Relaxed surfaces of KZnAs (P63/mmc)

Miller indices refer to the conventional cell with roughly a = 4.2 Å, c = 10.2 Å. A slab's termination, or an adsorbate's site, needn't be the most stable one. Unless it was free, the lattice is the bulk crystal's, which may come from another functional.

A (0001) slab with H added as an adsorbate (8 As, 1 H, 8 K and 8 Zn atoms), relaxed in r2SCAN with the first 14 atoms held:
25
Lattice="4.2101 7.2921 0 -4.2101 7.2921 0 0 0 25.8151" pbc="T T F"
K 0 0.176 6.904
K 0 7.468 6.904
As -2.105 6.086 8.943
As 2.105 6.086 8.943
Zn 0 4.822 8.964
Zn 0 12.114 8.964
Zn -2.105 8.557 9.195
Zn 2.105 8.557 9.195
As 0 2.441 9.271
As 0 9.733 9.271
K 0 7.211 11.648
K 0 14.503 11.648
K -2.105 3.727 11.668
K 2.105 3.727 11.668
As -2.094 8.506 13.936
As 2.094 8.506 13.937
As 0 4.821 14.238
Zn 0 9.681 14.178
Zn -2.053 6.138 14.358
Zn 2.053 6.138 14.358
As 0 12.164 14.363
Zn 0 2.174 14.794
H 0 2.235 16.484
K -2.091 10.862 16.548
K 2.09 10.863 16.547

A (0001) slab with H added as an adsorbate (8 As, 1 H, 8 K and 8 Zn atoms), relaxed in r2SCAN with the first 14 atoms held:
25
Lattice="4.2101 7.2921 0 -4.2101 7.2921 0 0 0 25.8151" pbc="T T F"
K 0 0.176 6.904
K 0 7.468 6.904
As -2.105 6.086 8.943
As 2.105 6.086 8.943
Zn 0 4.822 8.964
Zn 0 12.114 8.964
Zn -2.105 8.557 9.195
Zn 2.105 8.557 9.195
As 0 2.441 9.271
As 0 9.733 9.271
K 0 7.211 11.648
K 0 14.503 11.648
K -2.105 3.727 11.668
K 2.105 3.727 11.668
As 2.105 8.495 13.963
Zn -0.008 2.412 14.132
As -2.105 8.497 14.062
Zn 0.007 9.705 14.132
As 0.019 4.862 14.268
Zn -2.105 6.077 14.343
As -0.019 12.155 14.269
Zn 2.104 6.308 15.091
K 2.105 10.749 16.458
K -2.105 10.846 16.513
H 2.104 6.159 16.72

A (0001) slab with H added as an adsorbate (8 As, 1 H, 8 K and 8 Zn atoms, net moment 0.5 μB), relaxed in r2SCAN with the first 14 atoms held:
25
Lattice="4.2101 7.2921 0 -4.2101 7.2921 0 0 0 25.8151" pbc="T T F"
K 0 0.176 6.904
K 0 7.468 6.904
As -2.105 6.086 8.943
As 2.105 6.086 8.943
Zn 0 4.822 8.964
Zn 0 12.114 8.964
Zn -2.105 8.557 9.195
Zn 2.105 8.557 9.195
As 0 2.441 9.271
As 0 9.733 9.271
K 0 7.211 11.648
K 0 14.503 11.648
K -2.105 3.727 11.668
K 2.105 3.727 11.668
As 2.105 8.524 13.933
Zn -0.065 2.457 14.197
As -2.106 8.489 14.242
Zn 0.064 9.748 14.197
Zn -2.106 5.975 14.385
Zn 2.104 6.155 14.372
As 0.021 4.861 14.485
As -0.022 12.153 14.471
H -2.093 8.42 15.765
K 2.102 10.664 16.721
K 2.109 3.77 16.777

A (0001) slab with H added as an adsorbate (8 As, 1 H, 8 K and 8 Zn atoms, net moment 0.5 μB), relaxed in r2SCAN with the first 14 atoms held:
25
Lattice="4.2101 7.2921 0 -4.2101 7.2921 0 0 0 25.8151" pbc="T T F"
K 0 0.176 6.904
K 0 7.468 6.904
As -2.105 6.086 8.943
As 2.105 6.086 8.943
Zn 0 4.822 8.964
Zn 0 12.114 8.964
Zn -2.105 8.557 9.195
Zn 2.105 8.557 9.195
As 0 2.441 9.271
As 0 9.733 9.271
K 0 7.211 11.648
K 0 14.503 11.648
K -2.105 3.727 11.668
K 2.105 3.727 11.668
H 0.007 12.121 12.984
As -2.128 8.492 14.025
As 2.125 8.494 14.021
Zn -0.001 2.401 14.267
Zn -0.002 9.535 14.302
Zn 2.003 6.16 14.55
As -0.001 12.145 14.525
Zn -2.005 6.159 14.554
As -0.001 4.823 14.744
K -2.093 10.582 16.757
K 2.09 10.58 16.757

A (0001) slab with H added as an adsorbate (8 As, 1 H, 8 K and 8 Zn atoms, net moment 0.5 μB), relaxed in r2SCAN with the first 14 atoms held:
25
Lattice="4.2101 7.2921 0 -4.2101 7.2921 0 0 0 25.8151" pbc="T T F"
K 0 0.176 6.904
K 0 7.468 6.904
As -2.105 6.086 8.943
As 2.105 6.086 8.943
Zn 0 4.822 8.964
Zn 0 12.114 8.964
Zn -2.105 8.557 9.195
Zn 2.105 8.557 9.195
As 0 2.441 9.271
As 0 9.733 9.271
K 0 7.211 11.648
K 0 14.503 11.648
K -2.105 3.727 11.668
K 2.105 3.727 11.668
As -2.118 8.545 13.994
As 2.104 8.471 14.038
Zn -0.035 2.344 14.245
Zn 0.019 9.593 14.257
As 0.062 4.759 14.62
Zn 2.03 6.149 14.565
Zn -1.687 6.329 14.601
As -0.244 11.988 14.618
H 1.015 12.767 15.196
K 2.059 10.723 16.684
K -2.192 10.454 16.811

A (0001) slab (8 As, 8 K and 8 Zn atoms), relaxed in r2SCAN with the first 14 atoms held:
24
Lattice="4.2101 7.2921 0 -4.2101 7.2921 0 0 0 25.8151" pbc="T T F"
K 0 0.176 6.904
K 0 7.468 6.904
As -2.105 6.086 8.943
As 2.105 6.086 8.943
Zn 0 4.822 8.964
Zn 0 12.114 8.964
Zn -2.105 8.557 9.195
Zn 2.105 8.557 9.195
As 0 2.441 9.271
As 0 9.733 9.271
K 0 7.211 11.648
K 0 14.503 11.648
K -2.105 3.727 11.668
K 2.105 3.727 11.668
As -2.105 8.488 13.931
As 2.105 8.488 13.931
Zn 0 2.377 14.115
Zn 0 9.669 14.114
Zn -2.106 6.113 14.388
Zn 2.105 6.113 14.388
As 0 4.846 14.495
As 0 12.136 14.492
K -2.105 10.679 16.422
K 2.104 10.679 16.421
